Relaxed structures from a DFT study of the aqueous oxidation of the Si-Si bond of Si(OSiH3)(SiH3)(OH)-SiH3 (a cluster model of silicon with oxygen) by H2O2; 3 further explicit waters, multistep oxidation

They can include metastable forms and fragments. Learned potentials proposed many of the starting structures.

The reactants' complex (18 H, 7 O and 4 Si atoms, singlet), relaxed in B3LYP-D4 in a continuum of water:
29
pbc="F F F"
O -1.054 -0.585 -0.963
Si 0.558 -0.26 -1.157
Si 0.833 1.389 -2.824
O 1.185 0.312 0.281
Si 1.521 1.772 1.002
Si 1.607 -2.307 -1.629
O -1.554 -1.471 2.215
O -1.889 -2.223 1.034
O -2.605 1.509 -0.608
O -2.142 1.23 2.039
O 1.108 -1.714 2.312
H -1.673 0.206 -0.899
H 0.655 0.772 -4.165
H -0.167 2.478 -2.665
H 2.196 1.98 -2.747
H 2.968 2.058 0.865
H 0.734 2.836 0.336
H 1.158 1.668 2.432
H 3.061 -2.089 -1.847
H 1.023 -2.903 -2.858
H 1.429 -3.257 -0.498
H -0.567 -1.617 2.306
H -1.607 -1.622 0.293
H -2.168 2.312 -0.931
H -2.486 1.52 0.379
H -1.944 0.265 2.106
H -2.902 1.372 2.623
H 1.421 -2.564 1.965
H 1.298 -1.067 1.603

The products' complex (18 H, 7 O and 4 Si atoms, singlet), relaxed in B3LYP-D4 in a continuum of water:
29
pbc="F F F"
O 0.285 1.255 -1.034
Si 0.414 -0.374 -1.167
Si 2.302 -1.03 -2.383
O -0.933 -0.875 -1.934
Si -2.447 -1.523 -1.856
Si 1.331 -1.908 1.416
O -1.796 0.339 1.824
O 0.423 -1.027 0.347
O 1.742 2.336 0.872
O -2.242 2.13 -0.241
O 0.206 1.782 3.043
H 0.86 1.713 -0.346
H 2.207 -0.499 -3.768
H 2.395 -2.512 -2.442
H 3.536 -0.498 -1.749
H -2.647 -2.369 -3.055
H -2.583 -2.343 -0.629
H -3.449 -0.432 -1.841
H 2.638 -2.233 0.795
H 1.535 -1.101 2.64
H 0.601 -3.153 1.747
H -2.074 0.972 1.119
H -1.201 -0.275 1.36
H 1.844 3.298 0.815
H 1.21 2.174 1.696
H -1.377 1.886 -0.642
H -2.907 1.846 -0.886
H -0.542 1.254 2.663
H 0.668 1.169 3.635

An intermediate (18 H, 7 O and 4 Si atoms, singlet), relaxed in B3LYP-D4 in a continuum of water:
29
pbc="F F F"
O 0.27 -1.35 -0.264
Si 0.186 0.035 0.756
Si -1.735 0.216 2.122
O 1.139 -0.815 1.985
Si 1.578 -0.882 3.548
Si 1.881 1.682 0.594
O -0.634 0.969 -0.615
O -1.973 0.458 -0.925
O 0.513 1.156 -3.046
O -2.233 -1.336 -3.012
O 0.327 -1.385 -2.793
H 0.723 -2.09 0.168
H -1.34 0.328 3.558
H -2.601 -0.997 2.041
H -2.604 1.392 1.837
H 0.677 -1.775 4.327
H 1.559 0.458 4.194
H 2.96 -1.423 3.653
H 1.712 2.779 -0.401
H 2.047 2.335 1.925
H 3.183 1.019 0.29
H 1.389 1.568 -2.988
H -2.511 1.267 -0.891
H 0.53 -0.404 -3.012
H 0.114 1.233 -2.136
H -2.265 -0.626 -2.328
H -2.571 -0.931 -3.826
H 0.349 -1.41 -1.753
H -0.669 -1.473 -3.008

An intermediate (18 H, 7 O and 4 Si atoms, singlet), relaxed in B3LYP-D4 in a continuum of water:
29
pbc="F F F"
O 1.688 0.013 -0.725
Si 0.027 -0.26 0.431
Si 1.156 -2.015 1.518
O -1.514 -0.533 1.206
Si -2.278 -0.783 2.635
Si 0.224 1.969 1.156
O -0.628 -0.564 -1.148
O -2.069 -0.488 -1.28
O 1.043 1.891 -2.485
O 2.421 -2.276 -1.876
O -1.699 2.12 -2.28
H 1.997 -0.804 -1.21
H 2.63 -2.021 1.336
H 0.872 -1.922 2.978
H 0.622 -3.325 1.051
H -3.708 -0.425 2.473
H -2.178 -2.209 3.037
H -1.681 0.055 3.705
H 0.255 1.986 2.645
H -0.985 2.733 0.739
H 1.424 2.697 0.669
H 0.062 2.018 -2.42
H -2.362 -0.571 -0.338
H 1.428 2.758 -2.287
H -1.912 2.76 -1.582
H 2.262 -2.305 -2.833
H 3.367 -2.471 -1.777
H -1.981 1.253 -1.915
H 1.518 0.717 -1.422
